Relaxed structures from a DFT study of these cases:
- HfCl4 adsorbed on a full inhibitor layer of tris(dimethylamino)(methyl)silane (bound by SiMe(NMe2)3 + H* → SiC5H15N2* + C2H7N; 1.4 per nm²) on amorphous SiO2 with 4.1 OH per nm²
- the reaction O-H* + HfCl4 → O-HfCl3* + HCl at a full inhibitor layer of tris(dimethylamino)(methyl)silane (bound by SiMe(NMe2)3 + H* → SiC5H15N2* + C2H7N; 1.4 per nm²) on amorphous SiO2 with 4.1 OH per nm²
- the reaction O-[C5H15N2Si]* + HfCl4 → O-HfCl3* + [C5H15N2Si]Cl at a full inhibitor layer of tris(dimethylamino)(methyl)silane (bound by SiMe(NMe2)3 + H* → SiC5H15N2* + C2H7N; 1.4 per nm²) on amorphous SiO2 with 4.1 OH per nm²
- HfCl4 adsorbed on a full inhibitor layer of tris(dimethylamino)(methyl)silane (bound by SiMe(NMe2)3 + H* → SiC5H15N2* + C2H7N; 1.4 per nm²), less one molecule per cell, on amorphous SiO2 with 4.1 OH per nm²
- the reaction O-H* + HfCl4 → O-HfCl3* + HCl at a full inhibitor layer of tris(dimethylamino)(methyl)silane (bound by SiMe(NMe2)3 + H* → SiC5H15N2* + C2H7N; 1.4 per nm²), less one molecule per cell, on amorphous SiO2 with 4.1 OH per nm²
- the reaction O-[C5H15N2Si]* + HfCl4 → O-HfCl3* + [C5H15N2Si]Cl at a full inhibitor layer of tris(dimethylamino)(methyl)silane (bound by SiMe(NMe2)3 + H* → SiC5H15N2* + C2H7N; 1.4 per nm²), less one molecule per cell, on amorphous SiO2 with 4.1 OH per nm²

They can include metastable forms and reference structures, such as a clean host or a free molecule. Learned potentials proposed many of the starting structures, and made any amorphous part.

A slab (C10Cl4H40HfN4O60Si31), relaxed in r2SCAN+rVV10 with the first 34 atoms held:
150
Lattice="12.0481 0 0 -0.1842 12.0409 0 0 0 27.5" pbc="T T F"
H 6.495 8.504 6
H 1.397 2.37 6.221
H 5.891 4.253 6.189
H 11.44 11.547 6.235
O 0.269 11.591 6.618
O 0.771 2.226 6.933
O 8.161 3.645 7.092
H 10.633 4.226 7.212
Si 6.606 3.958 7.436
Si 6.571 8.685 7.449
Si 0.771 0.764 7.654
O 7.192 10.182 7.743
H 2.94 4.14 7.884
Si 9.444 3.98 8.027
O 5.941 2.668 8.148
O 7.549 7.546 8.092
O 5.076 8.57 8.086
O 2.237 0.405 8.21
O 6.488 5.182 8.481
O 9.145 0.083 8.704
O 11.695 0.874 8.784
O 9.067 5.368 8.81
O 3.884 10.753 8.875
O 9.703 2.679 8.951
Si 7.654 6.183 8.968
Si 7.948 10.878 9
Si 3.326 0.06 9.347
Si 10.2 1.178 9.301
Si 4.285 9.267 9.312
O 8.806 9.659 9.647
O 2.968 8.441 9.835
O 6.863 11.426 10.101
O 5.329 9.28 10.562
O 2.308 11.819 10.685
Si 3.02 4.298 9.318
O 3.055 5.894 9.436
O 4.475 1.158 9.662
Si 5.357 2.514 9.656
O 4.374 3.737 9.994
O 1.793 3.595 10.107
O 7.336 6.414 10.542
Si 2.852 7.013 10.549
O 6.544 2.641 10.755
O 10.352 1.11 10.904
O 1.389 6.76 11.201
Si 9.207 9.485 11.211
O 11.743 3.289 11.53
O 10.669 10.06 11.495
Si 1.312 3.316 11.63
O 4.121 7.035 11.575
O 9.036 7.963 11.687
Si 7.124 11.489 11.726
O 9.045 3.202 11.75
Si 10.459 2.389 11.905
Si 4.972 8.391 11.913
O 7.957 0.881 11.997
Si 7.612 2.453 11.951
Si 7.699 7.087 11.961
Si 1.989 0.293 12.124
O 8.17 10.34 12.107
O 1.971 1.925 12.175
O 0.305 11.836 12.352
O 6.413 7.951 12.496
O 1.752 4.575 12.582
Si 1.157 6.099 12.669
Si 11.388 10.645 12.82
O 4.019 9.256 12.889
O 5.968 11.312 12.869
O 8.059 6.058 13.158
O 2.721 11.599 13.243
O 11.697 6.047 13.261
O 10.713 1.894 13.409
O 7.056 2.803 13.429
O 0.153 9.374 13.387
O 1.887 7.204 13.628
O 10.36 11.316 13.887
H 4.118 6.302 13.962
Si 3.317 10.262 13.951
H 5.487 5.205 14.193
Si 1.065 8.435 14.338
Si 10.258 0.772 14.485
Si 5.878 11.411 14.507
H 3.85 4.687 14.617
C 4.542 5.54 14.619
O 8.678 1.013 14.725
Si 8.408 6.492 14.688
H 2.909 1.955 14.755
Si 7.366 1.968 14.807
H 1.314 2.727 14.798
O 8.285 8.127 14.763
Si 11.484 6.182 14.9
O 2.228 9.452 14.851
H 7.417 9.742 14.895
O 4.47 10.781 14.942
O 6.161 0.888 15.02
O 9.893 6.086 15.159
O 0.033 7.667 15.334
H 8.957 8.542 15.343
O 7.034 10.533 15.338
C 2.145 2.38 15.414
O 0.264 5.064 15.662
O 7.383 5.736 15.682
O 11.06 1.015 15.838
H 7.451 3.962 15.829
H 2.582 3.266 15.901
O 7.454 3.008 16.017
N 4.733 6.051 15.964
H -0.002 4.236 16.19
H 3.099 7.381 16.19
H 3.549 0.402 16.409
N 1.702 1.388 16.376
H 2.735 5.687 16.556
C 3.507 6.463 16.628
H 6.418 8.467 16.646
Si 6.196 6.084 16.806
Cl 9.635 9.783 16.864
Si 0.109 1.435 16.975
H 9.712 3.044 16.989
C 2.808 0.795 17.107
N 11.79 3.119 17.362
H 4.545 3.896 17.356
C 6.645 7.779 17.469
C 10.409 3.46 17.715
H 10.288 4.549 17.72
H 3.693 6.657 17.688
H 7.706 7.801 17.734
Hf 7.497 10.569 17.712
H 2.286 12.01 17.73
H 3.325 1.522 17.753
Cl 8.199 0.753 17.99
Cl 5.164 10.774 17.959
H 5.823 2.891 18.055
H 1.699 3.404 18.103
N 6.189 4.971 18.084
C 5.282 3.839 18.158
H -0.041 11.329 18.185
H 6.041 8.03 18.34
C 11.971 0.326 18.44
C 0.672 3.678 18.354
H 0.601 4.769 18.352
H 10.136 3.086 18.71
H 10.942 0.356 18.804
H 7.828 3.996 18.98
H 7.912 5.766 19
H 4.753 3.832 19.119
C 7.236 4.914 19.087
H 0.582 0.621 19.259
H 0.452 3.322 19.368
Cl 7.957 9.85 19.88
H 6.813 4.924 20.099

A slab (C10Cl4H40HfN4O60Si31), relaxed in r2SCAN+rVV10 with the first 34 atoms held:
150
Lattice="12.0481 0 0 -0.1842 12.0409 0 0 0 27.5" pbc="T T F"
H 6.495 8.504 6
H 1.397 2.37 6.221
H 5.891 4.253 6.189
H 11.44 11.547 6.235
O 0.269 11.591 6.618
O 0.771 2.226 6.933
O 8.161 3.645 7.092
H 10.633 4.226 7.212
Si 6.606 3.958 7.436
Si 6.571 8.685 7.449
Si 0.771 0.764 7.654
O 7.192 10.182 7.743
H 2.94 4.14 7.884
Si 9.444 3.98 8.027
O 5.941 2.668 8.148
O 7.549 7.546 8.092
O 5.076 8.57 8.086
O 2.237 0.405 8.21
O 6.488 5.182 8.481
O 9.145 0.083 8.704
O 11.695 0.874 8.784
O 9.067 5.368 8.81
O 3.884 10.753 8.875
O 9.703 2.679 8.951
Si 7.654 6.183 8.968
Si 7.948 10.878 9
Si 3.326 0.06 9.347
Si 10.2 1.178 9.301
Si 4.285 9.267 9.312
O 8.806 9.659 9.647
O 2.968 8.441 9.835
O 6.863 11.426 10.101
O 5.329 9.28 10.562
O 2.308 11.819 10.685
Si 3.021 4.283 9.325
O 3.016 5.881 9.448
O 4.468 1.164 9.659
Si 5.362 2.512 9.658
O 4.391 3.748 9.991
O 1.822 3.547 10.13
O 7.336 6.406 10.542
Si 2.858 7.013 10.555
O 6.549 2.617 10.761
O 10.362 1.104 10.905
O 1.409 6.78 11.246
Si 9.163 9.495 11.233
O 11.757 3.275 11.541
O 4.138 7.018 11.566
O 10.613 10.077 11.577
O 9.055 3.202 11.716
Si 1.325 3.284 11.652
O 9.022 7.965 11.683
Si 7.078 11.511 11.711
Si 10.461 2.388 11.9
Si 4.987 8.376 11.906
O 7.968 0.875 12.037
Si 7.628 2.453 11.952
Si 7.704 7.065 11.969
Si 1.992 0.253 12.14
O 8.097 10.338 12.111
O 1.957 1.889 12.223
O 0.317 11.776 12.415
O 6.419 7.938 12.5
O 1.761 4.557 12.591
Si 1.181 6.081 12.693
O 5.811 11.414 12.719
O 4.031 9.216 12.894
Si 11.353 10.628 12.901
O 8.051 6.044 13.166
O 2.739 11.545 13.235
O 11.712 6.056 13.268
O 10.682 1.913 13.418
O 7.114 2.85 13.431
O 0.085 9.319 13.47
O 1.889 7.162 13.695
Si 3.351 10.226 13.959
O 10.344 11.357 13.967
H 5.098 5.174 14.272
Si 1.071 8.407 14.368
Si 5.864 11.428 14.374
Si 10.256 0.834 14.538
Si 8.386 6.517 14.706
O 8.67 1.045 14.821
Si 7.328 1.987 14.805
H 4.711 3.538 14.811
H 3.458 4.788 14.836
O 8.485 8.125 14.806
H 7.735 8.735 14.757
O 2.253 9.413 14.849
H 7.98 10.883 14.815
O 6.124 0.905 14.906
Si 11.442 6.07 14.891
O 7.096 10.51 14.912
O 4.512 10.761 14.937
H 2.032 0.927 15.025
C 4.526 4.603 15.008
O 9.862 5.988 15.105
H 5.2 7.878 15.064
H 1.484 2.596 15.303
O 0.049 7.586 15.429
O 0.208 4.945 15.642
C 2.042 1.762 15.736
O 7.309 5.823 15.685
O 11.058 1.114 15.884
H 3.081 2.08 15.853
H 7.209 3.94 15.88
O 7.321 2.988 16.053
C 5.422 7.905 16.135
H 11.92 4.193 16.302
H 6.152 8.696 16.304
N 4.904 4.969 16.361
H 4.498 8.184 16.643
Cl 11.885 10.32 16.593
Si 6.005 6.234 16.67
H 9.504 2.986 16.816
N 1.486 1.368 17.022
H 3.082 4.287 17.152
H 2.447 11.634 17.18
Si 11.865 1.544 17.251
H 4.458 3.192 17.408
N 11.504 3.268 17.437
C 4.157 4.25 17.369
H 9.855 4.591 17.448
C 10.062 3.528 17.574
Cl 2.126 7.119 17.68
Hf 0.094 8.274 17.679
C 2.353 0.478 17.77
Cl 10.139 7.157 18.045
H 3.28 0.992 18.051
H 7.067 4.22 18.25
N 6.454 6.233 18.308
H 4.32 4.69 18.353
H 1.257 3.682 18.453
C 0.193 3.896 18.546
H 0.052 4.977 18.51
H 9.691 3.223 18.561
H 1.864 0.134 18.681
H 10.112 0.596 18.654
C 11.198 0.681 18.747
H 5.934 8.232 18.689
C 7.016 5.059 18.947
H 11.409 11.719 18.895
C 6.365 7.372 19.198
H 8.031 5.259 19.315
H 11.887 3.544 19.522
H 7.355 7.658 19.575
H 11.404 1.258 19.651
H 6.408 4.745 19.806
Cl 0.333 9.187 19.813
H 5.731 7.144 20.065

A slab (C10Cl4H40HfN4O60Si31), relaxed in r2SCAN+rVV10 with the first 34 atoms held:
150
Lattice="12.0481 0 0 -0.1842 12.0409 0 0 0 27.5" pbc="T T F"
H 6.495 8.504 6
H 1.397 2.37 6.221
H 5.891 4.253 6.189
H 11.44 11.547 6.235
O 0.269 11.591 6.618
O 0.771 2.226 6.933
O 8.161 3.645 7.092
H 10.633 4.226 7.212
Si 6.606 3.958 7.436
Si 6.571 8.685 7.449
Si 0.771 0.764 7.654
O 7.192 10.182 7.743
H 2.94 4.14 7.884
Si 9.444 3.98 8.027
O 5.941 2.668 8.148
O 7.549 7.546 8.092
O 5.076 8.57 8.086
O 2.237 0.405 8.21
O 6.488 5.182 8.481
O 9.145 0.083 8.704
O 11.695 0.874 8.784
O 9.067 5.368 8.81
O 3.884 10.753 8.875
O 9.703 2.679 8.951
Si 7.654 6.183 8.968
Si 7.948 10.878 9
Si 3.326 0.06 9.347
Si 10.2 1.178 9.301
Si 4.285 9.267 9.312
O 8.806 9.659 9.647
O 2.968 8.441 9.835
O 6.863 11.426 10.101
O 5.329 9.28 10.562
O 2.308 11.819 10.685
Si 3.018 4.279 9.325
O 3.007 5.877 9.443
O 4.467 1.164 9.658
Si 5.363 2.511 9.661
O 4.39 3.748 9.992
O 1.817 3.542 10.131
O 7.331 6.403 10.54
Si 2.864 7.01 10.55
O 6.539 2.609 10.777
O 10.357 1.103 10.907
O 1.416 6.785 11.247
Si 9.173 9.495 11.228
O 11.753 3.268 11.555
O 4.151 7.005 11.552
O 10.62 10.084 11.579
O 9.04 3.192 11.718
Si 1.323 3.28 11.656
O 9.035 7.96 11.655
Si 7.078 11.495 11.711
Si 10.449 2.386 11.905
Si 4.992 8.368 11.901
Si 7.615 2.445 11.975
Si 7.715 7.069 11.959
Si 1.995 0.249 12.144
O 7.947 0.864 12.063
O 8.106 10.33 12.107
O 1.959 1.886 12.228
O 0.321 11.776 12.437
O 6.427 7.939 12.495
O 1.766 4.556 12.589
Si 1.189 6.082 12.689
O 5.807 11.354 12.708
O 4.012 9.19 12.883
Si 11.343 10.634 12.914
O 8.082 6.059 13.156
O 2.753 11.536 13.228
O 11.721 6.059 13.264
O 10.655 1.916 13.427
O 7.112 2.849 13.456
O 0.069 9.319 13.485
O 1.891 7.163 13.698
Si 3.35 10.208 13.95
O 10.324 11.366 13.969
H 5.396 4.943 14.21
Si 1.065 8.408 14.37
Si 5.859 11.398 14.359
Si 10.228 0.842 14.549
H 4.536 3.479 14.693
Si 8.443 6.581 14.675
O 8.613 8.19 14.699
H 7.869 8.812 14.694
Si 7.284 1.984 14.843
H 3.711 5.043 14.796
O 2.245 9.413 14.849
O 6.086 0.883 14.851
O 8.65 1.068 14.869
C 4.678 4.54 14.928
Si 11.464 6.067 14.888
O 7.102 10.512 14.929
O 4.518 10.717 14.932
H 7.961 10.951 14.924
H 4.86 7.582 15.029
H 1.961 0.742 15.102
O 9.889 5.997 15.105
H 1.45 2.441 15.244
O 0.063 7.582 15.442
O 0.234 4.938 15.629
C 1.998 1.635 15.74
O 7.356 5.994 15.68
H 3.045 1.941 15.813
O 11.049 1.11 15.887
O 7.207 2.924 16.122
C 5.177 7.726 16.068
H 5.852 8.584 16.089
H 6.474 3.624 16.2
H 11.929 4.192 16.282
N 5.183 4.697 16.299
Si 6.034 6.191 16.634
H 4.289 7.98 16.645
Cl 11.883 10.334 16.589
H 9.478 3.024 16.763
N 1.45 1.362 17.06
H 3.21 4.451 17.052
Si 11.824 1.555 17.263
H 4.285 3.054 17.264
C 4.24 4.149 17.276
H 2.381 11.621 17.326
N 11.474 3.282 17.422
H 9.844 4.629 17.382
C 10.032 3.564 17.527
Hf 0.028 8.29 17.686
Cl 2.038 7.094 17.792
C 2.299 0.502 17.863
Cl 10.045 7.219 18.013
H 3.233 1.015 18.123
H 7.225 4.29 18.263
H 4.494 4.494 18.278
N 6.414 6.233 18.287
H 1.224 3.733 18.425
H 9.637 3.278 18.51
C 0.155 3.922 18.528
H -0.01 5 18.495
H 5.733 8.193 18.616
H 10.037 0.688 18.67
H 1.798 0.218 18.789
C 11.127 0.709 18.754
C 7.083 5.128 18.948
H 11.283 11.724 18.882
C 6.232 7.384 19.148
H 8.071 5.429 19.321
H 11.866 3.561 19.508
H 7.196 7.759 19.516
H 11.371 1.258 19.667
H 6.498 4.771 19.807
Cl 0.224 9.219 19.82
H 5.617 7.127 20.021

A slab (C10H40N4O60Si31), relaxed in r2SCAN+rVV10 with the first 34 atoms held:
145
Lattice="12.0481 0 0 -0.1842 12.0409 0 0 0 27.5" pbc="T T F"
H 6.495 8.504 6
H 1.397 2.37 6.221
H 5.891 4.253 6.189
H 11.44 11.547 6.235
O 0.269 11.591 6.618
O 0.771 2.226 6.933
O 8.161 3.645 7.092
H 10.633 4.226 7.212
Si 6.606 3.958 7.436
Si 6.571 8.685 7.449
Si 0.771 0.764 7.654
O 7.192 10.182 7.743
H 2.94 4.14 7.884
Si 9.444 3.98 8.027
O 5.941 2.668 8.148
O 7.549 7.546 8.092
O 5.076 8.57 8.086
O 2.237 0.405 8.21
O 6.488 5.182 8.481
O 9.145 0.083 8.704
O 11.695 0.874 8.784
O 9.067 5.368 8.81
O 3.884 10.753 8.875
O 9.703 2.679 8.951
Si 7.654 6.183 8.968
Si 7.948 10.878 9
Si 3.326 0.06 9.347
Si 10.2 1.178 9.301
Si 4.285 9.267 9.312
O 8.806 9.659 9.647
O 2.968 8.441 9.835
O 6.863 11.426 10.101
O 5.329 9.28 10.562
O 2.308 11.819 10.685
Si 3.024 4.292 9.322
O 3.042 5.889 9.437
O 4.471 1.161 9.659
Si 5.363 2.51 9.661
O 4.385 3.741 9.995
O 1.807 3.583 10.126
O 7.339 6.4 10.546
Si 2.857 7.011 10.552
O 6.541 2.612 10.776
O 10.354 1.105 10.907
O 1.403 6.759 11.224
Si 9.174 9.498 11.226
O 11.76 3.263 11.559
O 4.135 7.018 11.568
O 10.624 10.091 11.552
O 9.048 3.195 11.718
Si 1.329 3.301 11.65
O 9.033 7.966 11.659
Si 7.08 11.499 11.71
Si 10.455 2.385 11.906
Si 4.983 8.377 11.907
Si 7.623 2.447 11.968
Si 7.714 7.073 11.966
Si 1.991 0.273 12.131
O 7.955 0.866 12.056
O 8.108 10.334 12.11
O 1.992 1.91 12.196
O 0.297 11.841 12.39
O 6.419 7.937 12.499
O 1.762 4.565 12.602
Si 1.172 6.093 12.69
O 5.808 11.37 12.709
O 4.015 9.216 12.892
Si 11.366 10.656 12.868
O 8.091 6.08 13.181
O 2.718 11.552 13.238
O 11.711 6.05 13.278
O 10.655 1.911 13.432
O 0.151 9.389 13.425
O 7.129 2.842 13.455
O 1.905 7.192 13.655
Si 3.328 10.226 13.954
O 10.344 11.345 13.952
H 5.492 4.975 14.121
Si 1.068 8.425 14.354
Si 5.847 11.412 14.359
Si 10.236 0.811 14.532
H 4.582 3.514 14.51
H 1.469 1.232 14.62
H 3.792 5.092 14.653
Si 8.448 6.635 14.69
O 8.599 8.244 14.677
H 7.84 8.848 14.669
Si 7.31 1.975 14.835
C 4.741 4.559 14.794
O 6.092 0.896 14.86
O 8.659 1.035 14.858
Si 11.467 6.189 14.913
O 2.239 9.433 14.871
O 7.071 10.51 14.945
O 4.498 10.748 14.932
H 7.936 10.938 14.934
H 4.704 7.557 15.072
H 2.973 1.93 15.224
H 1.495 2.903 15.207
O 9.886 6.069 15.172
C 1.891 1.9 15.38
O 0.044 7.661 15.357
O 0.259 5.066 15.68
O 7.328 6.098 15.698
O 11.049 1.026 15.888
O 7.264 2.928 16.109
C 4.945 7.625 16.137
H 6.498 3.602 16.163
H 11.971 4.286 16.213
N 5.203 4.644 16.189
H 5.462 8.573 16.297
H 2.02 11.435 16.518
Si 5.974 6.163 16.607
N 1.589 1.437 16.73
H 3.995 7.661 16.674
H 9.559 3.022 16.828
H 4.064 3.033 16.926
H 3.462 0.536 16.998
H 3.215 4.584 16.958
C 2.402 0.292 17.119
Si 11.981 1.506 17.146
C 4.193 4.105 17.102
N 11.579 3.183 17.443
H 10.005 4.581 17.511
C 10.156 3.501 17.601
H 4.51 4.25 18.135
H 7.478 4.399 18.087
H 2.234 0.042 18.167
N 6.339 6.156 18.266
H 1.372 3.553 18.389
H 0.226 4.904 18.434
H 11.59 11.415 18.367
C 0.321 3.817 18.505
C 11.591 0.426 18.598
H 9.771 3.187 18.581
C 7.209 5.145 18.835
H 5.278 7.9 18.756
H 10.535 0.525 18.86
H 8.137 5.588 19.22
C 5.945 7.172 19.216
H 0.133 0.686 19.479
H -0.017 3.508 19.504
H 6.815 7.714 19.611
H 6.718 4.626 19.669
H 5.42 6.725 20.071

A slab (C10H40N4O60Si31), relaxed in r2SCAN+rVV10 with the first 34 atoms held:
145
Lattice="12.0481 0 0 -0.1842 12.0409 0 0 0 27.5" pbc="T T F"
H 6.495 8.504 6
H 1.397 2.37 6.221
H 5.891 4.253 6.189
H 11.44 11.547 6.235
O 0.269 11.591 6.618
O 0.771 2.226 6.933
O 8.161 3.645 7.092
H 10.633 4.226 7.212
Si 6.606 3.958 7.436
Si 6.571 8.685 7.449
Si 0.771 0.764 7.654
O 7.192 10.182 7.743
H 2.94 4.14 7.884
Si 9.444 3.98 8.027
O 5.941 2.668 8.148
O 7.549 7.546 8.092
O 5.076 8.57 8.086
O 2.237 0.405 8.21
O 6.488 5.182 8.481
O 9.145 0.083 8.704
O 11.695 0.874 8.784
O 9.067 5.368 8.81
O 3.884 10.753 8.875
O 9.703 2.679 8.951
Si 7.654 6.183 8.968
Si 7.948 10.878 9
Si 3.326 0.06 9.347
Si 10.2 1.178 9.301
Si 4.285 9.267 9.312
O 8.806 9.659 9.647
O 2.968 8.441 9.835
O 6.863 11.426 10.101
O 5.329 9.28 10.562
O 2.308 11.819 10.685
Si 3.028 4.292 9.32
O 3.046 5.888 9.434
O 4.471 1.162 9.66
Si 5.363 2.511 9.66
O 4.39 3.745 9.993
O 1.816 3.57 10.117
O 7.343 6.406 10.547
Si 2.855 7.011 10.547
O 6.541 2.618 10.776
O 10.356 1.106 10.903
O 1.395 6.756 11.207
Si 9.167 9.491 11.228
O 11.756 3.278 11.528
O 10.63 10.063 11.53
Si 1.324 3.3 11.639
O 4.128 7.026 11.566
O 9.053 3.208 11.715
O 9.017 7.968 11.701
Si 7.086 11.512 11.71
Si 10.46 2.393 11.889
Si 4.977 8.383 11.911
O 7.975 0.876 12.032
Si 7.63 2.452 11.959
Si 7.698 7.065 11.979
Si 1.988 0.272 12.133
O 8.11 10.344 12.11
O 1.969 1.907 12.202
O 0.297 11.824 12.363
O 6.411 7.939 12.505
O 1.755 4.564 12.587
Si 1.162 6.09 12.672
O 5.822 11.42 12.726
Si 11.379 10.632 12.839
O 4.019 9.236 12.894
O 8.053 6.046 13.182
O 11.699 6.041 13.254
O 2.708 11.567 13.257
O 10.682 1.906 13.404
O 0.163 9.374 13.406
O 7.138 2.828 13.456
O 1.892 7.19 13.636
O 10.349 11.314 13.913
Si 3.328 10.238 13.964
H 4.281 6.494 14.106
H 5.498 5.201 14.165
H 3.783 4.826 14.374
Si 1.069 8.417 14.351
Si 5.872 11.416 14.379
Si 10.284 0.786 14.49
C 4.566 5.559 14.602
Si 8.4 6.492 14.725
O 8.709 0.993 14.818
H 2.972 1.812 14.845
Si 7.38 1.956 14.821
H 7.674 8.693 14.785
H 7.972 10.796 14.801
O 6.165 0.884 14.94
H 1.47 2.748 14.938
Si 11.463 6.168 14.89
O 8.432 8.096 14.867
O 2.243 9.425 14.873
O 7.074 10.46 14.914
O 4.508 10.762 14.934
O 9.884 6.009 15.149
O 0.027 7.646 15.336
C 2.279 2.314 15.528
O 0.266 5.053 15.651
O 7.359 5.741 15.717
O 11.152 1.006 15.806
H 7.423 3.91 15.919
H 2.826 3.143 16.003
N 4.696 5.718 16.038
O 7.432 2.949 16.075
H -0.029 4.24 16.158
H 2.637 5.453 16.409
H 3.15 7.144 16.385
N 1.765 1.374 16.511
H 6.011 8.553 16.477
H 3.536 0.248 16.604
C 3.456 6.127 16.679
Si 6.157 6.113 16.824
Si 0.139 1.419 17.001
H 9.695 2.858 17.001
C 2.827 0.741 17.275
C 6.338 7.905 17.294
N 11.761 3.078 17.392
H 7.363 8.194 17.536
H 4.893 3.712 17.593
H 10.163 4.431 17.647
C 10.357 3.355 17.709
H 3.568 6.112 17.767
H 3.393 1.473 17.87
H 2.241 12.028 17.951
H 1.643 3.496 18.132
N 6.271 5.149 18.226
H 5.708 8.13 18.158
H -0.108 11.275 18.152
C 11.882 0.265 18.417
C 0.6 3.702 18.381
C 5.57 3.896 18.426
H 0.46 4.786 18.372
H 6.266 3.05 18.487
H 10.821 0.292 18.68
H 10.092 3.024 18.723
H 7.716 6.391 19.113
H 0.406 0.53 19.308
C 7.214 5.438 19.285
H 0.402 3.34 19.399
H 4.987 3.926 19.357
H 7.986 4.66 19.359
H 6.711 5.495 20.26

A slab (C10H40N4O60Si31), relaxed in r2SCAN+rVV10 with the first 34 atoms held:
145
Lattice="12.0481 0 0 -0.1842 12.0409 0 0 0 27.5" pbc="T T F"
H 6.495 8.504 6
H 1.397 2.37 6.221
H 5.891 4.253 6.189
H 11.44 11.547 6.235
O 0.269 11.591 6.618
O 0.771 2.226 6.933
O 8.161 3.645 7.092
H 10.633 4.226 7.212
Si 6.606 3.958 7.436
Si 6.571 8.685 7.449
Si 0.771 0.764 7.654
O 7.192 10.182 7.743
H 2.94 4.14 7.884
Si 9.444 3.98 8.027
O 5.941 2.668 8.148
O 7.549 7.546 8.092
O 5.076 8.57 8.086
O 2.237 0.405 8.21
O 6.488 5.182 8.481
O 9.145 0.083 8.704
O 11.695 0.874 8.784
O 9.067 5.368 8.81
O 3.884 10.753 8.875
O 9.703 2.679 8.951
Si 7.654 6.183 8.968
Si 7.948 10.878 9
Si 3.326 0.06 9.347
Si 10.2 1.178 9.301
Si 4.285 9.267 9.312
O 8.806 9.659 9.647
O 2.968 8.441 9.835
O 6.863 11.426 10.101
O 5.329 9.28 10.562
O 2.308 11.819 10.685
Si 3.029 4.293 9.319
O 3.055 5.89 9.432
O 4.472 1.161 9.66
Si 5.363 2.511 9.66
O 4.388 3.742 9.995
O 1.812 3.578 10.116
O 7.346 6.406 10.548
Si 2.856 7.01 10.546
O 6.543 2.623 10.774
O 10.361 1.11 10.903
O 1.396 6.748 11.201
Si 9.166 9.493 11.227
O 11.76 3.281 11.541
O 10.628 10.071 11.52
Si 1.33 3.304 11.64
O 4.125 7.03 11.569
O 9.056 3.207 11.723
O 9.018 7.971 11.705
Si 7.086 11.513 11.71
Si 10.464 2.393 11.895
Si 4.977 8.385 11.913
O 7.977 0.878 12.023
Si 7.631 2.453 11.958
Si 7.7 7.065 11.982
Si 1.991 0.276 12.132
O 8.11 10.344 12.111
O 1.976 1.91 12.196
O 0.299 11.829 12.364
O 6.41 7.936 12.506
O 1.77 4.565 12.589
Si 1.171 6.088 12.67
O 5.827 11.424 12.733
Si 11.381 10.635 12.83
O 4.023 9.241 12.895
O 8.056 6.045 13.184
O 11.713 6.027 13.262
O 2.713 11.576 13.254
O 10.686 1.902 13.41
O 0.161 9.37 13.388
O 7.131 2.823 13.453
O 1.896 7.199 13.625
O 10.353 11.307 13.91
H 4.089 6.178 13.952
Si 3.328 10.245 13.962
H 5.531 5.191 14.215
Si 1.069 8.424 14.338
Si 5.868 11.416 14.386
Si 10.274 0.776 14.487
C 4.571 5.482 14.641
H 3.938 4.585 14.693
Si 8.411 6.486 14.728
O 8.695 0.972 14.794
Si 7.379 1.948 14.816
H 1.368 2.615 14.847
H 7.652 8.674 14.781
H 7.964 10.773 14.807
O 6.157 0.885 14.948
H 2.96 1.838 14.851
Si 11.477 6.17 14.897
O 8.42 8.091 14.876
O 2.234 9.438 14.863
O 7.062 10.453 14.928
O 4.501 10.768 14.939
O 9.898 6.015 15.147
O 0.036 7.653 15.33
C 2.191 2.288 15.486
O 0.279 5.069 15.681
O 7.391 5.72 15.73
O 11.112 0.995 15.823
H 2.621 3.189 15.948
H 7.442 3.899 15.935
N 4.749 6.082 15.95
O 7.459 2.935 16.073
H 3.036 7.312 16.119
H -0.02 4.246 16.161
N 1.729 1.331 16.478
H 3.565 0.325 16.597
H 2.782 5.628 16.592
C 3.508 6.452 16.605
Si 6.197 6.122 16.834
H 6.404 8.584 16.844
Si 0.114 1.394 17.007
H 9.689 2.871 17.053
C 2.816 0.767 17.259
H 4.544 3.896 17.259
N 11.765 3.058 17.407
H 3.692 6.723 17.649
C 6.601 7.785 17.561
C 10.372 3.357 17.748
H 10.195 4.437 17.69
H 3.326 1.528 17.871
H 7.651 7.868 17.851
H 2.267 12.025 17.923
H 5.766 2.882 18.033
H 1.665 3.438 18.119
C 5.229 3.836 18.104
N 6.141 4.961 18.087
H -0.109 11.25 18.157
C 11.877 0.238 18.426
C 0.63 3.664 18.381
H 0.511 4.751 18.373
H 5.993 7.974 18.448
H 10.821 0.258 18.705
H 10.122 3.032 18.768
H 4.637 3.828 19.03
H 7.74 3.993 19.066
C 7.128 4.901 19.144
H 7.797 5.762 19.101
H 0.413 0.507 19.308
H 0.44 3.308 19.403
H 6.651 4.896 20.133
